Relaxed structures: SnO on MgAl2Se4

In the stack, the two sheets are strained by up to about 3% to share a cell.

The stack (Al24Mg12O22Se48Sn22), relaxed in r2SCAN+rVV10:
128
Lattice="11.7489 0 0 -3.7159 13.2429 0 0 0 29.9398" pbc="T T F"
Se 0.007 0.014 7.005
Se 3.924 0.014 7.006
Se 7.84 0.014 7.003
Se 2.015 3.324 7.004
Se 5.932 3.324 7.005
Se 9.848 3.324 7.003
Se 0.107 6.635 7.002
Se 4.023 6.635 7.004
Se 7.941 6.635 7.005
Se -1.8 9.946 7.005
Se 2.116 9.946 7.003
Se 6.032 9.946 7.004
Al 1.974 1.104 8.061
Al 5.892 1.104 8.063
Al 9.806 1.105 8.06
Al 0.065 4.415 8.06
Al 3.982 4.415 8.06
Al 7.9 4.415 8.063
Al -1.84 7.726 8.063
Al 2.073 7.726 8.06
Al 5.99 7.725 8.06
Al 0.168 11.037 8.063
Al 4.082 11.037 8.06
Al 7.999 11.036 8.06
Se 1.965 1.09 10.345
Se 5.873 1.076 10.348
Se 9.795 1.087 10.345
Se 0.054 4.397 10.344
Se 3.973 4.4 10.345
Se 7.881 4.386 10.348
Se -1.859 7.697 10.347
Se 2.063 7.708 10.344
Se 5.981 7.711 10.344
Se 0.149 11.008 10.348
Se 4.071 11.019 10.344
Se 7.989 11.023 10.345
Mg 0.011 0.019 11.779
Mg 7.839 0.009 11.785
Mg 2.019 3.329 11.779
Mg 5.916 3.302 11.792
Mg 9.847 3.32 11.784
Mg 0.107 6.631 11.783
Mg 4.028 6.64 11.779
Mg 7.925 6.613 11.792
Mg -1.816 9.924 11.792
Mg 2.115 9.942 11.784
Mg 6.036 9.951 11.779
Mg 0.193 13.234 11.793
Se 0.05 2.233 13.229
Se 3.96 2.224 13.234
Se 7.88 2.233 13.235
Se 2.059 5.544 13.222
Se 5.969 5.535 13.227
Se 9.89 5.543 13.23
Se 7.979 8.847 13.225
Se 0.151 8.855 13.23
Se 4.069 8.857 13.222
Se -1.763 12.157 13.231
Se 2.158 12.166 13.235
Se 6.077 12.167 13.229
Al 0.026 2.202 15.515
Al 3.948 2.207 15.52
Al 7.86 2.203 15.522
Al 2.033 5.512 15.506
Al 5.957 5.516 15.512
Al 9.869 5.513 15.516
Al 0.134 8.824 15.515
Al 4.048 8.824 15.506
Al 7.972 8.828 15.509
Al -1.77 12.14 15.517
Al 2.142 12.136 15.522
Al 6.058 12.136 15.515
Se 1.99 3.295 16.569
Se 5.912 3.304 16.58
Se 9.825 3.293 16.583
Se 0.087 6.602 16.574
Se 4.001 6.603 16.553
Se 7.923 6.614 16.568
Se -1.808 9.922 16.572
Se 2.104 9.911 16.577
Se 6.022 9.91 16.559
Se 0.196 13.232 16.585
Se 4.11 13.224 16.587
Se 8.026 13.224 16.575
Sn 10.284 0.77 20.571
Sn 6.748 1.971 20.575
Sn 3.212 3.177 20.575
Sn -0.338 4.384 20.569
Sn 7.866 5.578 20.579
Sn 4.33 6.795 20.584
Sn 0.787 7.999 20.573
Sn 8.984 9.193 20.575
Sn 5.444 10.405 20.581
Sn 1.911 11.608 20.572
Sn -1.635 12.807 20.571
O 6.184 0.168 21.747
O 2.642 1.371 21.739
O 10.849 2.577 21.74
O 7.306 3.778 21.748
O 3.765 4.985 21.749
O 0.222 6.19 21.737
O 8.43 7.389 21.747
O 1.347 9.802 21.743
O -2.197 11.001 21.74
O 6.01 12.209 21.748
O 0.31 0.167 21.761
O 8.517 1.372 21.767
O 4.977 2.575 21.771
O 1.434 3.781 21.758
O 9.641 4.982 21.767
O 6.099 6.189 21.775
O 2.553 7.393 21.77
O -0.987 8.597 21.763
O 4.887 8.598 21.754
O 7.219 9.799 21.769
O 3.676 11.006 21.773
O 0.135 12.207 21.761
Sn 4.413 0.768 22.935
Sn 0.87 1.975 22.931
Sn 9.08 3.177 22.937
Sn 5.534 4.383 22.94
Sn 1.991 5.585 22.935
Sn -1.546 6.79 22.934
Sn 6.66 7.995 22.942
Sn 3.115 9.199 22.941
Sn -0.425 10.402 22.934
Sn 7.785 11.605 22.935
Sn 4.239 12.811 22.94
